Relaxed structures: I4/mcm Ba3SiO5(110) on P63mc ZnO(11-20)

1 cell of Ba3SiO5(110) on 2 of ZnO(11-20), with [1-1-1] along [1-101]; the film is strained by +1.5% and −0.4% in the plane and −0.2% along its normal. The learned potential PET-MAD placed the film on the substrate, for up to three pairs of terminations. DFT then relaxed up to 6 Å on each side of the interface, with the rest of the substrate held and the rest of the film rigid, and the same atoms of each slab alone.

The strained slab of I4/mcm Ba3SiO5(110) alone (24 Ba, 40 O and 8 Si atoms), relaxed in r2SCAN+rVV10:
72
Lattice="5.2019 5.5981 0 -5.2019 5.5981 0 0 0 33.6" pbc="T T F"
O -0.095 3.636 7.083
O 0.496 9.244 7.083
Ba 0.186 1.247 7.227
Ba 0.213 6.856 7.226
Ba -2.398 4.032 7.758
O -2.399 7.304 8.026
O 2.798 6.161 8.073
Ba 0.942 3.983 9.471
Si -2.399 6.699 9.541
Ba -0.541 9.584 9.476
Si 2.798 6.844 9.557
O -1.07 2.191 9.698
O -3.736 5.758 9.698
O -1.063 5.755 9.697
O 1.467 7.792 9.698
O 2.798 5.697 10.722
O -2.398 7.879 10.668
Ba -2.402 3.971 11.441
Ba 0.188 1.177 12.093
O 0.245 3.953 12.095
Ba 0.209 6.774 12.097
O 0.153 9.569 12.095
Ba 2.8 3.973 12.787
O -2.371 5.786 13.338
O 2.768 7.762 13.34
O 1.47 2.12 14.655
Ba -0.504 3.957 14.652
O 1.487 5.775 14.652
O 4.125 5.824 14.652
Si -2.393 6.766 14.653
Si 2.788 6.778 14.653
O -1.095 7.774 14.652
Ba 0.897 9.582 14.653
O -2.367 5.784 15.967
O 2.765 7.761 15.966
Ba 2.798 3.973 16.517
Ba 0.196 1.174 17.215
O 0.198 3.97 17.212
Ba 0.197 6.771 17.208
O 0.198 9.568 17.212
Ba -2.402 3.973 17.906
O 2.831 5.786 18.456
O -2.433 7.762 18.458
O -1.095 2.176 19.771
Ba 0.897 3.984 19.771
O -3.715 5.775 19.77
O -1.077 5.824 19.771
Si -2.413 6.778 19.771
Si 2.808 6.766 19.771
O 1.47 7.718 19.774
Ba -0.504 9.555 19.77
O 2.835 5.784 21.085
O -2.436 7.761 21.084
Ba -2.403 3.974 21.679
Ba 0.198 1.176 22.375
O 0.13 3.966 22.424
Ba 0.197 6.774 22.392
O 0.266 9.569 22.425
Ba 2.801 3.974 22.991
O -2.396 5.971 23.552
O 2.789 7.572 23.554
O 1.536 2.309 25.02
Ba -0.618 3.95 25.008
O 1.514 5.607 24.988
O 4.064 5.636 25.014
Si 2.777 6.697 24.956
Si -2.38 6.845 24.956
O -1.116 7.933 24.985
Ba 1.017 9.589 25.006
O -2.347 5.743 26.124
O 2.748 7.796 26.126
Ba 2.802 3.975 26.538

The interface (24 Ba, 96 O, 8 Si and 56 Zn atoms), relaxed in r2SCAN+rVV10:
184
Lattice="5.2019 5.5981 0 -5.2019 5.5981 0 0 0 56" pbc="T T F"
O 0.642 4.628 7.087
O -1.96 6.578 7.085
O 3.242 6.578 7.085
O 0.642 10.227 7.087
Zn -0.137 0.711 7.33
Zn -2.737 4.895 7.333
Zn 2.465 4.895 7.333
Zn -0.137 6.309 7.33
O 0.631 1.843 8.706
Zn 0 3.692 8.654
O -1.97 3.761 8.705
O 3.232 3.761 8.705
O 0.631 7.442 8.706
Zn -2.601 7.509 8.655
Zn 2.601 7.509 8.655
Zn 0 9.29 8.654
Zn -0.009 0.916 10.336
Zn -2.609 4.683 10.338
O 0.618 4.651 10.303
Zn 2.592 4.683 10.338
O -1.984 6.548 10.303
Zn -0.009 6.514 10.336
O 3.218 6.548 10.303
O 0.618 10.249 10.303
O 0.627 1.866 11.925
O -1.973 3.732 11.925
Zn 0.002 3.732 11.925
O 3.228 3.732 11.925
Zn -2.599 7.464 11.925
O 0.627 7.464 11.925
Zn 2.603 7.464 11.925
Zn 0.002 9.33 11.925
Zn 0.002 0.933 13.541
Zn -2.599 4.665 13.541
O 0.627 4.665 13.541
Zn 2.603 4.665 13.541
O -1.974 6.531 13.541
Zn 0.002 6.531 13.541
O 3.228 6.531 13.541
O 0.627 10.263 13.541
O 0.627 1.866 15.157
O -1.973 3.732 15.157
Zn 0.002 3.732 15.157
O 3.228 3.732 15.157
Zn -2.599 7.464 15.157
O 0.627 7.464 15.157
Zn 2.603 7.464 15.157
Zn 0.002 9.33 15.157
Zn 0.002 0.933 16.773
Zn -2.599 4.665 16.773
O 0.627 4.665 16.773
Zn 2.603 4.665 16.773
O -1.974 6.531 16.773
Zn 0.002 6.531 16.773
O 3.228 6.531 16.773
O 0.627 10.263 16.773
O 0.627 1.866 18.389
O -1.973 3.732 18.389
Zn 0.002 3.732 18.389
O 3.228 3.732 18.389
Zn -2.599 7.464 18.389
O 0.627 7.464 18.389
Zn 2.603 7.464 18.389
Zn 0.002 9.33 18.389
Zn 0.002 0.933 20.005
Zn -2.599 4.665 20.005
O 0.627 4.665 20.005
Zn 2.603 4.665 20.005
O -1.974 6.531 20.005
Zn 0.002 6.531 20.005
O 3.228 6.531 20.005
O 0.627 10.263 20.005
O 0.627 1.866 21.622
O -1.973 3.732 21.622
Zn 0.002 3.732 21.622
O 3.228 3.732 21.622
Zn -2.599 7.464 21.622
O 0.627 7.464 21.622
Zn 2.603 7.464 21.622
Zn 0.002 9.33 21.622
Zn 0.011 0.895 23.206
Zn -2.599 4.677 23.231
O 0.609 4.663 23.246
Zn 2.582 4.664 23.217
O -1.971 6.539 23.243
Zn 0.001 6.536 23.248
O 3.239 6.52 23.207
O 0.628 10.229 23.262
O 0.654 1.862 24.779
O 3.242 3.762 24.808
Zn 2.605 7.475 24.769
Zn -0.024 3.71 24.858
O -2.003 3.756 24.862
O 0.634 7.423 24.894
Zn -2.57 7.506 24.86
Zn 0.007 9.304 24.903
Zn 0.111 0.898 26.368
Zn 2.569 4.685 26.411
O 3.305 6.551 26.409
O 0.603 4.573 26.502
Zn -2.63 4.832 26.45
Zn -0.044 6.421 26.516
O -1.988 6.659 26.533
O 0.6 10.177 26.573
Zn 2.4 7.89 27.481
O 0.657 1.785 28.006
O -2.043 3.874 28.016
O 3.288 3.88 27.981
Zn -0.087 3.628 28.106
O 0.79 7.194 28.096
Zn -0.057 8.927 28.105
Zn -2.65 7.69 28.211
Ba 4.096 6.014 29.284
O -1.651 7.355 29.89
O -0.186 3.976 30.002
O 0.132 9.414 30.089
Ba -2.788 5.159 30.707
Si -1.11 8.575 30.854
Ba 1.05 6.015 31.007
O -2.027 2.259 31.096
Si -0.51 2.913 31.208
O 3.007 4.132 31.235
O 0.514 1.65 31.275
O -0.534 7.851 32.21
O -0.471 3.885 32.518
Ba 4.467 5.605 32.986
Ba 1.867 2.879 33.539
O -3.252 5.511 33.47
O 1.843 5.821 33.619
Ba 2.004 8.469 33.774
Ba -0.715 5.771 34.249
O -0.675 1.879 34.897
O -0.737 9.453 34.898
Si -0.698 2.859 36.212
O -2.036 3.81 36.214
O 0.601 3.866 36.211
Ba -4.01 5.648 36.211
Ba 2.593 5.675 36.211
O -2.019 7.466 36.21
O 0.619 7.515 36.211
Si -0.718 8.469 36.211
O -0.671 1.877 37.525
O -0.741 9.452 37.524
Ba -0.708 5.663 38.076
Ba 1.892 2.864 38.766
O -3.308 5.66 38.77
O 1.893 5.661 38.771
Ba 1.892 8.463 38.774
Ba 4.496 5.663 39.465
O -0.737 3.855 40.017
O -0.675 7.477 40.015
O 0.619 1.917 41.329
Si -0.717 2.871 41.33
O 3.166 3.811 41.332
Ba 1.192 5.648 41.329
Ba -2.609 5.675 41.33
O 3.183 7.466 41.329
Si -0.697 8.457 41.33
O 0.601 9.465 41.329
O -0.741 3.854 42.643
O -0.671 7.475 42.644
Ba 4.494 5.663 43.194
Ba 1.892 2.865 43.892
O -3.308 5.661 43.889
O 1.894 5.66 43.889
Ba 1.892 8.462 43.885
Ba -0.704 5.655 44.548
O -0.701 1.795 45.251
O -0.708 9.567 45.307
O -2.04 3.874 46.306
O 0.626 3.88 46.305
O -2.042 7.449 46.294
O 0.628 7.449 46.293
Si -0.705 2.928 46.433
Si -0.706 8.396 46.443
Ba -4.03 5.679 46.513
Ba 2.622 5.682 46.52
O -0.703 2.217 47.902
O -0.705 9.005 47.956
Ba -0.698 5.75 48.248
Ba 1.88 2.952 48.775
Ba 1.916 8.565 48.779
O -3.001 5.324 48.92
O 1.599 5.315 48.919

The strained slab of I4/mcm Ba3SiO5(110) alone (24 Ba, 40 O and 8 Si atoms), relaxed in r2SCAN+rVV10:
72
Lattice="5.2019 5.5981 0 -5.2019 5.5981 0 0 0 33.6" pbc="T T F"
Ba 4.49 5.661 7.071
O -0.74 3.889 7.477
O -0.682 7.426 7.477
O 0.555 1.728 8.614
O 3.222 3.994 8.605
Ba 1.07 5.646 8.614
Ba -2.496 5.671 8.616
O 3.208 7.31 8.629
O 0.568 9.605 8.629
Si -0.726 2.795 8.654
Si -0.7 8.524 8.651
O -0.723 3.679 10.052
O -0.71 7.643 10.052
Ba 4.488 5.658 10.61
Ba 1.886 2.86 11.22
O -3.243 5.656 11.186
O 1.814 5.658 11.184
Ba 1.887 8.458 11.205
Ba -0.714 5.66 11.938
O -0.682 1.874 12.514
O -0.744 9.448 12.516
Si -0.704 2.854 13.83
O -2.043 3.806 13.832
O 0.594 3.862 13.829
Ba -4.016 5.643 13.829
Ba 2.586 5.67 13.829
O -2.025 7.461 13.828
O 0.612 7.51 13.829
Si -0.724 8.464 13.829
O -0.678 1.872 15.143
O -0.747 9.447 15.142
Ba -0.715 5.659 15.694
Ba 1.886 2.859 16.384
O -3.314 5.655 16.388
O 1.887 5.656 16.389
Ba 1.885 8.458 16.392
Ba 4.489 5.659 17.083
O -0.744 3.85 17.635
O -0.682 7.472 17.633
O 0.612 1.912 18.947
Si -0.724 2.866 18.948
Ba 1.186 5.643 18.947
Ba -2.616 5.67 18.948
O 3.176 7.461 18.947
Si -0.704 8.452 18.948
O 0.594 9.46 18.947
O 3.159 3.806 18.95
O -0.747 3.849 20.261
O -0.678 7.47 20.262
Ba 4.487 5.659 20.812
Ba 1.885 2.86 21.511
O -3.315 5.656 21.507
O 1.888 5.655 21.507
Ba 1.886 8.457 21.503
Ba -0.711 5.65 22.166
O -0.708 1.79 22.869
O -0.715 9.562 22.925
O -2.047 3.869 23.924
O 0.619 3.875 23.923
O -2.048 7.444 23.912
O 0.621 7.444 23.911
Si -0.712 2.923 24.051
Ba -4.036 5.674 24.131
Ba 2.615 5.677 24.138
Si -0.713 8.391 24.061
O -0.71 2.212 25.52
O -0.712 9.001 25.573
Ba -0.705 5.745 25.866
Ba 1.873 2.947 26.393
Ba 1.909 8.56 26.397
O -3.007 5.32 26.538
O 1.592 5.311 26.537

The interface (24 Ba, 96 O, 8 Si and 56 Zn atoms), relaxed in r2SCAN+rVV10:
184
Lattice="5.2019 5.5981 0 -5.2019 5.5981 0 0 0 57.6" pbc="T T F"
O 0.642 4.628 7.158
O -1.96 6.578 7.155
O 3.242 6.578 7.155
O 0.642 10.227 7.158
Zn -0.137 0.711 7.401
Zn -2.737 4.895 7.403
Zn 2.465 4.895 7.403
Zn -0.137 6.309 7.401
Zn 0 3.692 8.724
Zn -2.601 7.509 8.726
Zn 2.601 7.509 8.726
Zn 0 9.29 8.724
O 0.631 1.843 8.777
O -1.97 3.761 8.776
O 3.232 3.761 8.776
O 0.631 7.442 8.777
Zn -0.009 0.916 10.407
Zn -2.609 4.683 10.408
O 0.618 4.651 10.374
Zn 2.592 4.683 10.408
O -1.984 6.548 10.373
Zn -0.009 6.514 10.407
O 3.218 6.548 10.373
O 0.618 10.249 10.374
O 0.627 1.866 11.996
O -1.973 3.732 11.996
Zn 0.002 3.732 11.996
O 3.228 3.732 11.996
Zn -2.599 7.464 11.996
O 0.627 7.464 11.996
Zn 2.603 7.464 11.996
Zn 0.002 9.33 11.996
Zn 0.002 0.933 13.612
Zn -2.599 4.665 13.612
O 0.627 4.665 13.612
Zn 2.603 4.665 13.612
O -1.974 6.531 13.612
Zn 0.002 6.531 13.612
O 3.228 6.531 13.612
O 0.627 10.263 13.612
O 0.627 1.866 15.228
O -1.973 3.732 15.228
Zn 0.002 3.732 15.228
O 3.228 3.732 15.228
Zn -2.599 7.464 15.228
O 0.627 7.464 15.228
Zn 2.603 7.464 15.228
Zn 0.002 9.33 15.228
Zn 0.002 0.933 16.844
Zn -2.599 4.665 16.844
O 0.627 4.665 16.844
Zn 2.603 4.665 16.844
O -1.974 6.531 16.844
Zn 0.002 6.531 16.844
O 3.228 6.531 16.844
O 0.627 10.263 16.844
O 0.627 1.866 18.46
O -1.973 3.732 18.46
Zn 0.002 3.732 18.46
O 3.228 3.732 18.46
Zn -2.599 7.464 18.46
O 0.627 7.464 18.46
Zn 2.603 7.464 18.46
Zn 0.002 9.33 18.46
Zn 0.002 0.933 20.076
Zn -2.599 4.665 20.076
O 0.627 4.665 20.076
Zn 2.603 4.665 20.076
O -1.974 6.531 20.076
Zn 0.002 6.531 20.076
O 3.228 6.531 20.076
O 0.627 10.263 20.076
O 0.627 1.866 21.692
O -1.973 3.732 21.692
Zn 0.002 3.732 21.692
O 3.228 3.732 21.692
Zn -2.599 7.464 21.692
O 0.627 7.464 21.692
Zn 2.603 7.464 21.692
Zn 0.002 9.33 21.692
Zn -0.01 0.941 23.302
O 0.617 4.645 23.329
Zn -2.591 4.663 23.306
Zn 2.589 4.654 23.321
O -1.966 6.528 23.295
Zn 0.01 6.511 23.297
O 3.217 6.519 23.306
O 0.635 10.279 23.274
Zn -0.013 9.322 24.835
O 0.62 1.864 24.905
O -1.982 3.726 24.911
Zn -2.614 7.48 24.87
O 0.614 7.458 24.91
Zn 2.59 7.463 24.907
Zn -0.006 3.726 24.981
O 3.215 3.749 24.965
O 0.637 10.325 26.417
Zn -2.574 4.713 26.537
Zn 0.017 6.443 26.519
O -1.956 6.581 26.511
Zn -0.052 0.975 26.553
O 0.603 4.602 26.625
Zn 2.545 4.657 26.623
O 3.18 6.502 26.555
Zn -0.09 9.173 27.707
Zn -2.868 7.634 27.835
Zn 2.552 7.714 27.931
O 0.665 7.484 28.04
O 0.533 1.87 28.131
O -2.02 3.829 28.118
O 3.295 3.665 28.223
Zn -0.121 3.707 28.42
O 0.402 4.434 30.064
Ba -0.159 6.783 30.409
Ba 2.618 4.149 30.806
O -2.481 6.029 31.342
O 2.168 7.771 31.253
Ba -0.806 3.821 32.403
O 3.737 5.943 32.591
Si 2.378 6.872 32.598
O -1.265 8.022 32.647
Ba 0.721 9.939 32.635
O 1.334 2.355 32.728
O 1.129 5.798 32.709
Si -2.56 6.975 32.657
O -2.548 5.962 33.946
O 2.411 7.919 33.862
Ba 2.537 4.142 34.49
Ba -0.063 6.881 35.104
O 0.02 9.811 35.09
Ba -0.037 1.366 35.219
O -0.094 4.07 35.154
Ba -2.632 4.128 35.86
O 2.601 5.942 36.41
O -2.663 7.918 36.412
O -1.325 2.331 37.725
Ba 0.667 4.14 37.725
O -3.944 5.931 37.724
O -1.307 5.98 37.725
Si -2.643 6.934 37.725
Si 2.579 6.922 37.726
O 1.24 7.873 37.728
Ba -0.734 9.711 37.724
O 2.605 5.94 39.039
O -2.666 7.917 39.038
Ba -2.634 4.128 39.59
Ba -0.033 1.329 40.28
O -0.032 4.126 40.284
Ba -0.034 6.928 40.288
O -0.031 9.723 40.284
Ba 2.57 4.128 40.979
O -2.601 5.942 41.529
O 2.539 7.918 41.531
O 1.24 2.275 42.846
Ba -0.734 4.113 42.843
O 1.257 5.931 42.843
O 3.895 5.98 42.843
Si -2.623 6.922 42.844
Si 2.559 6.934 42.843
O -1.325 7.929 42.843
Ba 0.667 9.738 42.844
O -2.597 5.94 44.158
O 2.535 7.917 44.157
Ba 2.568 4.128 44.708
Ba -0.059 6.988 45.358
O -0.089 9.68 45.387
Ba -0.056 1.28 45.465
O 0.024 4.227 45.484
Ba -2.672 4.161 46.088
O 2.642 5.904 46.705
O -2.616 7.819 46.667
O -1.246 2.427 47.844
O -4.117 5.848 47.815
Ba 0.664 4.343 47.943
Si 2.661 6.995 47.925
O 1.341 7.97 47.851
Si -2.824 6.861 47.988
O -1.539 5.846 48.19
Ba -0.832 9.497 48.17
O 2.086 2.275 49.234
O 2.772 6.184 49.325
Ba -2.726 3.973 49.853
Ba -0.091 1.193 50.245
O 0.4 10.145 50.431

The strained slab of I4/mcm Ba3SiO5(110) alone (24 Ba, 40 O and 8 Si atoms), relaxed in r2SCAN+rVV10:
72
Lattice="5.2019 5.5981 0 -5.2019 5.5981 0 0 0 33.6" pbc="T T F"
O 0.366 4.516 6.652
Ba -0.139 6.765 6.854
Ba 2.455 3.995 7.292
O -2.468 6.128 7.766
O 2.045 7.841 7.834
Ba -0.86 3.853 8.915
O 3.65 5.86 8.928
Si 2.339 6.846 9.095
Ba 0.646 9.926 9.149
O 1.314 2.33 9.245
Si -2.564 6.962 9.155
O -1.273 8 9.213
O 1.067 5.807 9.252
O -2.559 5.88 10.383
O 2.507 7.816 10.411
Ba 2.506 4.141 10.999
Ba -0.079 6.86 11.615
O 0 9.808 11.594
Ba -0.079 1.369 11.737
O -0.11 4.061 11.685
Ba -2.654 4.108 12.371
O 2.579 5.922 12.922
O -2.685 7.898 12.924
O -1.347 2.311 14.236
Ba 0.645 4.12 14.237
O -3.966 5.911 14.236
O -1.328 5.96 14.236
Si -2.665 6.914 14.236
Si 2.557 6.902 14.237
O 1.218 7.853 14.239
Ba -0.755 9.691 14.236
O -2.688 7.897 15.55
O 2.583 5.92 15.551
Ba -2.655 4.108 16.101
Ba -0.055 1.309 16.792
O -0.054 4.106 16.796
Ba -0.056 6.908 16.799
O -0.053 9.703 16.796
Ba 2.548 4.108 17.49
O -2.623 5.922 18.04
O 2.517 7.898 18.042
O 1.218 2.255 19.358
Ba -0.755 4.093 19.354
O 1.235 5.911 19.354
O 3.873 5.96 19.355
Si -2.645 6.902 19.355
Si 2.537 6.914 19.355
O -1.347 7.909 19.355
Ba 0.645 9.718 19.355
O -2.619 5.92 20.669
O 2.514 7.897 20.668
Ba 2.546 4.108 21.22
Ba -0.08 6.968 21.869
O -0.11 9.66 21.899
Ba -0.077 1.26 21.977
O 0.002 4.207 21.996
Ba -2.694 4.141 22.599
O 2.62 5.885 23.217
O -2.638 7.799 23.178
O -4.139 5.828 24.327
O -1.268 2.407 24.355
Si 2.639 6.975 24.436
O 1.319 7.95 24.363
Ba 0.642 4.322 24.454
Si -2.846 6.841 24.5
O -1.56 5.826 24.702
Ba -0.853 9.477 24.682
O 2.064 2.255 25.746
O 2.75 6.164 25.837
Ba -2.748 3.953 26.365
Ba -0.113 1.173 26.756
O 0.378 10.125 26.943
